Relaxed surfaces of Te6Sb2Ba3 (R-3c)

Miller indices refer to the conventional cell with roughly a = 13.2 Å, c = 18.5 Å. A slab's termination, or an adsorbate's site, needn't be the most stable one. Unless it was free, the lattice is the bulk crystal's, which may come from another functional.

A (0001) slab (12 Ba, 8 Sb and 24 Te atoms), relaxed in r2SCAN:
44
Lattice="13.241 0 0 -6.6205 11.4671 0 0 0 27.7837" pbc="T T F"
Sb 0 0 7.828
Te 2.536 0.5 8.903
Te 11.54 1.946 8.903
Te 5.785 9.021 8.903
Ba 1.357 3.753 9.545
Te -1.58 5.666 9.545
Te 2.503 7.266 9.545
Ba -4.049 8.415 9.545
Te -0.924 10.002 9.545
Ba 2.692 10.766 9.545
Sb 6.621 3.822 10.628
Sb 0 7.645 10.712
Te 7.65 1.544 11.888
Te 4.133 4.07 11.888
Te 8.079 5.853 11.888
Ba 4.151 0.56 12.26
Ba 10.681 3.315 12.26
Ba 5.03 7.593 12.26
Te 1.023 2.42 12.765
Te -5.036 9.371 12.765
Te 4.013 11.143 12.765
Sb 0 0 13.754
Sb 0 7.645 14.029
Te -1.023 5.225 15.019
Te 2.607 7.969 15.019
Te -1.585 9.74 15.019
Ba 8.211 0.052 15.524
Ba 2.56 4.33 15.524
Ba 9.09 7.085 15.524
Te 5.162 1.792 15.896
Te 9.108 3.575 15.896
Te 5.591 6.1 15.896
Sb 0 0 17.071
Sb 6.621 3.822 17.156
Te 10.738 0.379 18.239
Te 1.58 1.979 18.239
Ba -1.357 3.892 18.239
Ba 3.929 8.346 18.239
Te 7.544 9.11 18.239
Ba -2.571 10.697 18.239
Te 1.701 5.698 18.881
Te -2.536 7.145 18.881
Te 0.835 10.091 18.881
Sb 0 7.645 19.956

A (10-14) slab (18 Ba, 12 Sb and 36 Te atoms), relaxed in r2SCAN with the first 24 atoms held:
66
Lattice="13.241 0 0 0 16.4813 0 0 0 28.6443" pbc="T T F"
Ba 11.642 2.772 12.181
Ba 1.599 11.013 12.181
Te 1.552 1.277 13.136
Te 11.689 9.517 13.136
Sb 6.621 3.407 13.759
Te 5.597 6.01 13.842
Ba 9.131 6.979 13.805
Te 2.576 7.872 13.798
Sb 6.621 11.648 13.759
Te 7.644 14.25 13.842
Ba 4.11 15.219 13.805
Te 10.665 16.113 13.798
Te 9.196 3.516 14.846
Ba 2.511 4.409 14.839
Te 12.217 5.378 14.802
Te 4.045 11.757 14.846
Ba 10.73 12.65 14.839
Te 1.024 13.619 14.802
Sb 0 7.981 14.886
Sb 0 16.222 14.886
Te 5.068 1.871 15.508
Te 8.173 10.111 15.508
Ba 8.22 0.375 16.463
Ba 5.021 8.616 16.463
Te 5.037 3.867 8.522
Ba 8.218 5.116 8.481
Te 8.255 11.902 8.707
Sb 13.183 5.776 9.255
Te 0.831 8.379 9.351
Sb 0.174 14.109 9.396
Te 12.344 0.208 9.464
Te 9.152 1.971 9.456
Te 4.001 10.105 9.49
Ba 2.507 1.145 9.803
Ba 10.678 9.538 9.847
Te 7.578 7.944 10.499
Sb 6.523 10.626 10.468
Sb 6.621 2.62 10.554
Te 10.729 5.991 10.623
Ba 3.965 6.849 10.611
Te 2.666 14.187 10.614
Ba 9.184 15.003 10.564
Te 5.662 0.035 10.686
Te 1.453 4.313 11.12
Te 11.818 12.64 11.206
Te 8.044 6.989 17.439
Te 5.168 15.315 17.524
Te 0.959 3.112 17.959
Te 3.954 5.442 18.031
Ba 2.655 12.779 18.034
Te 9.133 13.637 18.021
Sb -0.001 0.528 18.09
Ba 10.678 4.626 18.08
Te 12.284 11.685 18.145
Sb 0.097 9.002 18.176
Ba 4.114 2.002 18.842
Ba 9.184 10.091 18.797
Te 10.71 1.176 19.189
Te 7.517 2.939 19.18
Sb 6.447 5.52 19.248
Te 2.619 9.524 19.155
Te 5.789 11.25 19.293
Sb 6.678 13.853 19.389
Te 11.607 7.727 19.937
Te 1.583 15.761 20.123
Ba 11.643 14.513 20.164

A (01-12) slab (12 Ba, 8 Sb and 24 Te atoms), relaxed in r2SCAN with the first 18 atoms held:
44
Lattice="9.8137 0 0 0 13.241 0 0 0 30.1806" pbc="T T F"
Ba 1.77 2.511 12.364
Ba 6.677 4.11 12.364
Te 2.213 9.196 13.14
Te 7.119 10.665 13.14
Sb 6.224 0 13.766
Sb 1.317 6.621 13.766
Te 8.501 1.552 14.252
Te 3.594 5.068 14.252
Ba 5.158 8.22 15.09
Ba 0.251 11.642 15.09
Te 1.815 1.552 15.929
Te 6.722 5.068 15.929
Sb 4.092 0 16.415
Sb 8.999 6.621 16.415
Te 8.103 9.196 17.041
Te 3.196 10.665 17.041
Ba 8.545 2.511 17.817
Ba 3.639 4.11 17.817
Ba 1.272 5.042 8.484
Te 2.55 8.252 8.649
Te 7.58 11.409 8.723
Sb 9.736 13.138 8.937
Sb 4.901 6.717 8.976
Te 4.187 4.097 9.674
Te 9.072 2.508 9.778
Ba 4.569 10.781 10.653
Ba 9.401 9.269 10.762
Te 6.068 7.632 11.346
Te 1.255 12.3 11.301
Te 5.062 1.039 11.491
Te 9.797 5.633 11.515
Te 5.426 0.988 18.666
Te 0.347 5.581 18.689
Te 9.155 12.229 18.835
Te 4.153 7.562 18.88
Ba 5.822 10.592 19.419
Ba 0.84 9.08 19.527
Te 6.151 4.113 20.403
Te 1.222 2.524 20.507
Sb 5.487 6.723 21.244
Sb 0.508 13.145 21.204
Te 7.643 8.453 21.458
Te 2.858 11.61 21.532
Ba 4.137 1.578 21.697
